Relaxed structures: Fm-3m LiF(100) on Fm-3m CsF(100)

9 cells of LiF(100) on 4 of CsF(100), with [01-1] along [011]; the film is strained by +0.0% and +0.0% in the plane and +0.2% along its normal. The learned potential PET-MAD placed the film on the substrate, for up to three pairs of terminations. DFT then relaxed up to 6 Å on each side of the interface, with the rest of the substrate held and the rest of the film rigid, and the same atoms of each slab alone.

The interface (28 Cs, 109 F and 81 Li atoms), relaxed in r2SCAN+rVV10:
218
Lattice="8.4155 0 0 0 8.4155 0 0 0 50.4" pbc="T T F"
Cs 4.205 0.002 6.718
Cs 8.413 0.002 6.718
Cs 4.205 4.209 6.718
Cs 8.413 4.209 6.718
F 2.099 2.104 6.829
F 6.307 2.104 6.829
F 2.099 6.312 6.829
F 6.307 6.312 6.829
F 4.207 0.008 9.662
F 8.414 0.008 9.662
Cs 2.111 2.112 9.732
Cs 6.319 2.112 9.732
F 4.207 4.216 9.662
F 8.414 4.216 9.662
Cs 2.111 6.32 9.732
Cs 6.319 6.32 9.732
Cs 0 0 12.721
Cs 4.208 0 12.721
F 2.104 2.104 12.721
F 6.312 2.104 12.721
Cs 0 4.208 12.721
Cs 4.208 4.208 12.721
F 2.104 6.312 12.721
F 6.312 6.312 12.721
F 0 0 15.696
F 4.208 0 15.696
Cs 2.104 2.104 15.696
Cs 6.312 2.104 15.696
F 0 4.208 15.696
F 4.208 4.208 15.696
Cs 2.104 6.312 15.696
Cs 6.312 6.312 15.696
Cs 0 0 18.671
Cs 4.208 0 18.671
F 2.104 2.104 18.671
F 6.312 2.104 18.671
Cs 0 4.208 18.671
Cs 4.208 4.208 18.671
F 2.104 6.312 18.671
F 6.312 6.312 18.671
Cs 2.108 2.099 21.648
Cs 2.111 6.309 21.624
Cs 6.315 6.306 21.648
F 4.239 0.025 21.691
F 8.393 0.022 21.691
Cs 6.318 2.101 21.731
F 4.237 4.178 21.689
F 8.395 4.181 21.689
F 2.118 6.3 24.491
F 2.117 2.089 24.551
F 6.324 6.296 24.552
Cs 0.05 4.231 24.683
Cs 4.185 4.23 24.683
Cs 0.047 8.366 24.684
Cs 4.186 8.369 24.686
F 6.326 2.095 25.235
Li 6.326 2.099 27.104
F 4.896 0.671 27.637
F 7.758 0.671 27.637
F 4.896 3.532 27.636
F 7.758 3.532 27.636
F 2.119 0.673 27.694
Li 0.73 2.101 27.74
Li 3.507 2.1 27.741
F 2.119 3.529 27.692
Li 6.326 4.921 27.739
F 4.899 6.31 27.693
F 7.754 6.31 27.693
Li 6.326 7.697 27.742
Li 0.738 4.928 27.839
Li 3.5 4.928 27.84
F 2.119 6.309 27.775
Li 0.738 7.691 27.841
Li 3.5 7.69 27.841
Li 2.118 0.706 29.722
Li 4.96 0.736 29.661
Li 7.692 0.736 29.66
F 0.717 2.102 29.69
F 3.522 2.102 29.69
F 6.327 2.102 29.741
Li 2.118 3.496 29.721
Li 4.96 3.468 29.66
Li 7.692 3.468 29.66
F 0.712 4.902 29.733
F 3.526 4.902 29.733
F 6.327 4.907 29.69
Li 4.931 6.309 29.722
Li 7.721 6.309 29.721
F 0.712 7.717 29.734
F 3.526 7.716 29.734
F 6.327 7.712 29.691
Li 2.118 6.309 29.758
F 2.119 0.705 31.702
F 4.924 0.699 31.703
F 7.73 0.699 31.703
Li 0.705 2.102 31.703
Li 3.531 2.102 31.703
Li 6.326 2.102 31.698
F 2.119 3.499 31.701
F 4.924 3.505 31.703
F 7.73 3.505 31.703
Li 0.706 4.898 31.71
Li 3.529 4.898 31.71
Li 6.326 4.896 31.703
F 2.119 6.309 31.711
F 4.93 6.31 31.701
F 7.724 6.31 31.701
Li 0.706 7.721 31.71
Li 3.529 7.722 31.71
Li 6.325 7.723 31.703
Li 2.119 0.699 33.696
Li 4.924 0.699 33.696
Li 7.729 0.699 33.696
F 0.716 2.102 33.696
F 3.521 2.102 33.696
F 6.326 2.102 33.696
Li 2.119 3.505 33.696
Li 4.924 3.505 33.696
Li 7.729 3.505 33.696
F 0.716 4.907 33.696
F 3.521 4.907 33.696
F 6.326 4.907 33.696
Li 2.119 6.31 33.696
Li 4.924 6.31 33.696
Li 7.729 6.31 33.696
F 0.716 7.712 33.696
F 3.521 7.712 33.696
F 6.326 7.712 33.696
F 2.119 0.699 35.683
F 4.924 0.699 35.683
F 7.729 0.699 35.683
Li 0.716 2.102 35.683
Li 3.521 2.102 35.683
Li 6.326 2.102 35.683
F 2.119 3.505 35.683
F 4.924 3.505 35.683
F 7.729 3.505 35.683
Li 0.716 4.907 35.683
Li 3.521 4.907 35.683
Li 6.326 4.907 35.683
F 2.119 6.31 35.683
F 4.924 6.31 35.683
F 7.729 6.31 35.683
Li 0.716 7.712 35.683
Li 3.521 7.712 35.683
Li 6.326 7.712 35.683
Li 2.119 0.699 37.671
Li 4.924 0.699 37.671
Li 7.729 0.699 37.671
F 0.716 2.102 37.671
F 3.521 2.102 37.671
F 6.326 2.102 37.671
Li 2.119 3.505 37.671
Li 4.924 3.505 37.671
Li 7.729 3.505 37.671
F 0.716 4.907 37.671
F 3.521 4.907 37.671
F 6.326 4.907 37.671
Li 2.119 6.31 37.671
Li 4.924 6.31 37.671
Li 7.729 6.31 37.671
F 0.716 7.712 37.671
F 3.521 7.712 37.671
F 6.326 7.712 37.671
F 2.119 0.699 39.658
F 4.924 0.699 39.658
F 7.729 0.699 39.658
Li 0.716 2.102 39.658
Li 3.521 2.102 39.658
Li 6.326 2.102 39.658
F 2.119 3.505 39.658
F 4.924 3.505 39.658
F 7.729 3.505 39.658
Li 0.716 4.907 39.658
Li 3.521 4.907 39.658
Li 6.326 4.907 39.658
F 2.119 6.31 39.658
F 4.924 6.31 39.658
F 7.729 6.31 39.658
Li 0.716 7.712 39.658
Li 3.521 7.712 39.658
Li 6.326 7.712 39.658
F 0.719 2.102 41.647
F 3.524 2.102 41.647
F 6.329 2.102 41.647
F 0.719 4.907 41.647
F 3.524 4.907 41.647
F 6.329 4.907 41.647
F 0.719 7.712 41.647
F 3.524 7.712 41.647
F 6.329 7.712 41.647
Li 2.123 0.701 41.658
Li 4.928 0.701 41.658
Li 7.733 0.701 41.658
Li 2.123 3.506 41.658
Li 4.928 3.506 41.658
Li 7.733 3.506 41.658
Li 2.123 6.311 41.658
Li 4.928 6.311 41.658
Li 7.733 6.311 41.658
Li 0.718 2.1 43.591
Li 3.523 2.1 43.591
Li 6.328 2.1 43.591
Li 0.718 4.905 43.591
Li 3.523 4.905 43.591
Li 6.328 4.905 43.591
Li 0.718 7.71 43.591
Li 3.523 7.71 43.591
Li 6.328 7.71 43.591
F 2.123 0.699 43.673
F 4.929 0.699 43.673
F 7.734 0.699 43.673
F 2.123 3.504 43.673
F 4.929 3.504 43.673
F 7.734 3.504 43.673
F 2.123 6.309 43.673
F 4.929 6.309 43.673
F 7.734 6.309 43.673

The strained slab of Fm-3m LiF(100) alone (81 F and 81 Li atoms), relaxed in r2SCAN+rVV10:
162
Lattice="8.4155 0 0 0 8.4155 0 0 0 30.24" pbc="T T F"
F 2.121 0.699 7.144
F 4.926 0.699 7.144
F 7.731 0.699 7.144
F 2.121 3.504 7.144
F 4.926 3.504 7.144
F 7.731 3.504 7.144
F 2.121 6.309 7.144
F 4.926 6.309 7.144
F 7.731 6.309 7.144
Li 0.717 2.101 7.203
Li 3.522 2.101 7.203
Li 6.327 2.101 7.203
Li 0.717 4.906 7.203
Li 3.522 4.906 7.203
Li 6.327 4.906 7.203
Li 0.717 7.711 7.203
Li 3.522 7.711 7.203
Li 6.327 7.711 7.203
Li 2.119 0.699 9.145
Li 4.924 0.699 9.145
Li 7.729 0.699 9.145
Li 2.119 3.504 9.145
Li 4.924 3.504 9.145
Li 7.729 3.504 9.145
Li 2.119 6.309 9.145
Li 4.924 6.309 9.145
Li 7.729 6.309 9.145
F 0.718 2.102 9.158
F 3.523 2.102 9.158
F 6.328 2.102 9.158
F 0.718 4.907 9.158
F 3.523 4.907 9.158
F 6.328 4.907 9.158
F 0.718 7.712 9.158
F 3.523 7.712 9.158
F 6.328 7.712 9.158
F 2.119 0.7 11.142
F 4.925 0.7 11.142
F 7.73 0.7 11.142
Li 0.715 2.102 11.144
Li 3.52 2.102 11.144
Li 6.325 2.102 11.144
F 2.119 3.505 11.142
F 4.925 3.505 11.142
F 7.73 3.505 11.142
Li 0.715 4.907 11.144
Li 3.52 4.907 11.144
Li 6.325 4.907 11.144
F 2.119 6.31 11.142
F 4.925 6.31 11.142
F 7.73 6.31 11.142
Li 0.715 7.712 11.144
Li 3.52 7.712 11.144
Li 6.325 7.712 11.144
Li 2.118 0.701 13.134
Li 4.923 0.701 13.134
Li 7.728 0.701 13.134
F 0.716 2.103 13.134
F 3.521 2.103 13.134
F 6.326 2.103 13.134
Li 2.118 3.506 13.134
Li 4.923 3.506 13.134
Li 7.728 3.506 13.134
F 0.716 4.908 13.134
F 3.521 4.908 13.134
F 6.326 4.908 13.134
Li 2.118 6.311 13.134
Li 4.923 6.311 13.134
Li 7.728 6.311 13.134
F 0.716 7.713 13.134
F 3.521 7.713 13.134
F 6.326 7.713 13.134
F 2.118 0.701 15.122
F 4.923 0.701 15.122
F 7.728 0.701 15.122
Li 0.716 2.103 15.122
Li 3.521 2.103 15.122
Li 6.326 2.103 15.122
F 2.118 3.506 15.122
F 4.923 3.506 15.122
F 7.728 3.506 15.122
Li 0.716 4.908 15.122
Li 3.521 4.908 15.122
Li 6.326 4.908 15.122
F 2.118 6.311 15.122
F 4.923 6.311 15.122
F 7.728 6.311 15.122
Li 0.716 7.713 15.122
Li 3.521 7.713 15.122
Li 6.326 7.713 15.122
Li 2.118 0.701 17.109
Li 4.923 0.701 17.109
Li 7.728 0.701 17.109
F 0.716 2.103 17.109
F 3.521 2.103 17.109
F 6.326 2.103 17.109
Li 2.118 3.506 17.109
Li 4.923 3.506 17.109
Li 7.728 3.506 17.109
F 0.716 4.908 17.109
F 3.521 4.908 17.109
F 6.326 4.908 17.109
Li 2.118 6.311 17.109
Li 4.923 6.311 17.109
Li 7.728 6.311 17.109
F 0.716 7.713 17.109
F 3.521 7.713 17.109
F 6.326 7.713 17.109
F 2.118 0.701 19.097
F 4.923 0.701 19.097
F 7.728 0.701 19.097
Li 0.716 2.103 19.097
Li 3.521 2.103 19.097
Li 6.326 2.103 19.097
F 2.118 3.506 19.097
F 4.923 3.506 19.097
F 7.728 3.506 19.097
Li 0.716 4.908 19.097
Li 3.521 4.908 19.097
Li 6.326 4.908 19.097
F 2.118 6.311 19.097
F 4.923 6.311 19.097
F 7.728 6.311 19.097
Li 0.716 7.713 19.097
Li 3.521 7.713 19.097
Li 6.326 7.713 19.097
Li 2.122 0.702 21.096
Li 4.927 0.702 21.096
Li 7.733 0.702 21.096
F 0.718 2.103 21.086
F 3.523 2.103 21.086
F 6.328 2.103 21.086
Li 2.122 3.507 21.096
Li 4.927 3.507 21.096
Li 7.733 3.507 21.096
F 0.718 4.908 21.086
F 3.523 4.908 21.086
F 6.328 4.908 21.086
Li 2.122 6.312 21.096
Li 4.927 6.312 21.096
Li 7.733 6.312 21.096
F 0.718 7.713 21.086
F 3.523 7.713 21.086
F 6.328 7.713 21.086
Li 0.717 2.101 23.03
Li 3.522 2.101 23.03
Li 6.327 2.101 23.03
Li 0.717 4.906 23.03
Li 3.522 4.906 23.03
Li 6.327 4.906 23.03
Li 0.717 7.711 23.03
Li 3.522 7.711 23.03
Li 6.327 7.711 23.03
F 2.123 0.7 23.112
F 4.928 0.7 23.112
F 7.733 0.7 23.112
F 2.123 3.505 23.112
F 4.928 3.505 23.112
F 7.733 3.505 23.112
F 2.123 6.31 23.112
F 4.928 6.31 23.112
F 7.733 6.31 23.112
